Relaxed structures from a DFT study of perovskite SrHfO3 with 1 Y for Hf and 1 Nb for Hf in 8 formula units; lowest arrangement found, stress-free

They can include metastable forms, forms that only their symmetry keeps from distorting, and reference structures, such as a clean host or a free molecule. Many lattices were held, and may come from another functional. Learned potentials proposed many of the starting structures, and made any amorphous part.

A crystal, started in the perovskite structure (Hf6NbSr8YO24), relaxed in PBEsol with the lattice free:
{"group": "P-1", "cell": {"a": 8.148, "b": 8.168, "c": 8.171, "alpha": 90.47, "beta": 90.04, "gamma": 90.06}, "sites": [["Hf", "1a", 0, 0, 0], ["Hf", "1b", 0, 0, 0.5], ["Hf", "1d", 0.5, 0, 0], ["Hf", "1e", 0.5, 0.5, 0], ["Hf", "1f", 0.5, 0, 0.5], ["Hf", "1h", 0.5, 0.5, 0.5], ["Nb", "1c", 0, 0.5, 0], ["O", "2i", 0.0286, 0.744, 0.9624], ["O", "2i", 0.0365, 0.0379, 0.7524], ["O", "2i", 0.044, 0.5378, 0.2316], ["O", "2i", 0.0508, 0.2405, 0.4598], ["O", "2i", 0.2438, 0.464, 0.9662], ["O", "2i", 0.2494, 0.0208, 0.0429], ["O", "2i", 0.251, 0.9471, 0.4767], ["O", "2i", 0.2596, 0.5333, 0.5586], ["O", "2i", 0.4539, 0.5323, 0.2477], ["O", "2i", 0.4554, 0.2489, 0.4689], ["O", "2i", 0.4639, 0.0332, 0.7506], ["O", "2i", 0.4686, 0.7492, 0.9663], ["Sr", "2i", 0.2504, 0.2618, 0.7258], ["Sr", "2i", 0.2508, 0.7695, 0.7392], ["Sr", "2i", 0.2513, 0.2668, 0.2369], ["Sr", "2i", 0.2523, 0.7634, 0.2335], ["Y", "1g", 0, 0.5, 0.5]]}

A crystal, started in the perovskite structure (Hf6NbSr8YO24), relaxed in r2SCAN+rVV10 with the lattice free:
{"group": "P-1", "cell": {"a": 8.163, "b": 8.179, "c": 8.18, "alpha": 90.3, "beta": 90.05, "gamma": 90.04}, "sites": [["Hf", "1a", 0, 0, 0], ["Hf", "1b", 0, 0, 0.5], ["Hf", "1d", 0.5, 0, 0], ["Hf", "1e", 0.5, 0.5, 0], ["Hf", "1f", 0.5, 0, 0.5], ["Hf", "1h", 0.5, 0.5, 0.5], ["Nb", "1c", 0, 0.5, 0], ["O", "2i", 0.0262, 0.7442, 0.9625], ["O", "2i", 0.0342, 0.0376, 0.7524], ["O", "2i", 0.043, 0.5375, 0.2312], ["O", "2i", 0.0489, 0.2401, 0.46], ["O", "2i", 0.244, 0.4669, 0.9659], ["O", "2i", 0.2494, 0.0196, 0.0398], ["O", "2i", 0.251, 0.9497, 0.4776], ["O", "2i", 0.2599, 0.5335, 0.5561], ["O", "2i", 0.4554, 0.5308, 0.2476], ["O", "2i", 0.4568, 0.2489, 0.4707], ["O", "2i", 0.4661, 0.0315, 0.7506], ["O", "2i", 0.4711, 0.7492, 0.9679], ["Sr", "2i", 0.2506, 0.2608, 0.7279], ["Sr", "2i", 0.2508, 0.7679, 0.7405], ["Sr", "2i", 0.2517, 0.2644, 0.2378], ["Sr", "2i", 0.2527, 0.7626, 0.2359], ["Y", "1g", 0, 0.5, 0.5]]}

A crystal, started in the perovskite structure (Hf6NbSr8YO24), relaxed in LDA with the lattice free:
{"group": "P-1", "cell": {"a": 8.075, "b": 8.099, "c": 8.102, "alpha": 90.53, "beta": 90.05, "gamma": 90.05}, "sites": [["Hf", "1a", 0, 0, 0], ["Hf", "1b", 0, 0, 0.5], ["Hf", "1d", 0.5, 0, 0], ["Hf", "1e", 0.5, 0.5, 0], ["Hf", "1f", 0.5, 0, 0.5], ["Hf", "1h", 0.5, 0.5, 0.5], ["Nb", "1c", 0, 0.5, 0], ["O", "2i", 0.0303, 0.7441, 0.9615], ["O", "2i", 0.0379, 0.0392, 0.7524], ["O", "2i", 0.0455, 0.5389, 0.2321], ["O", "2i", 0.0522, 0.2405, 0.4583], ["O", "2i", 0.2439, 0.4618, 0.9659], ["O", "2i", 0.2495, 0.0221, 0.0448], ["O", "2i", 0.2509, 0.9455, 0.4761], ["O", "2i", 0.2595, 0.5335, 0.561], ["O", "2i", 0.4525, 0.5337, 0.2478], ["O", "2i", 0.4544, 0.2489, 0.4673], ["O", "2i", 0.4625, 0.0349, 0.7506], ["O", "2i", 0.4667, 0.7492, 0.9648], ["Sr", "2i", 0.2504, 0.2627, 0.7246], ["Sr", "2i", 0.2506, 0.7711, 0.7386], ["Sr", "2i", 0.2515, 0.2685, 0.2358], ["Sr", "2i", 0.2522, 0.7644, 0.2321], ["Y", "1g", 0, 0.5, 0.5]]}
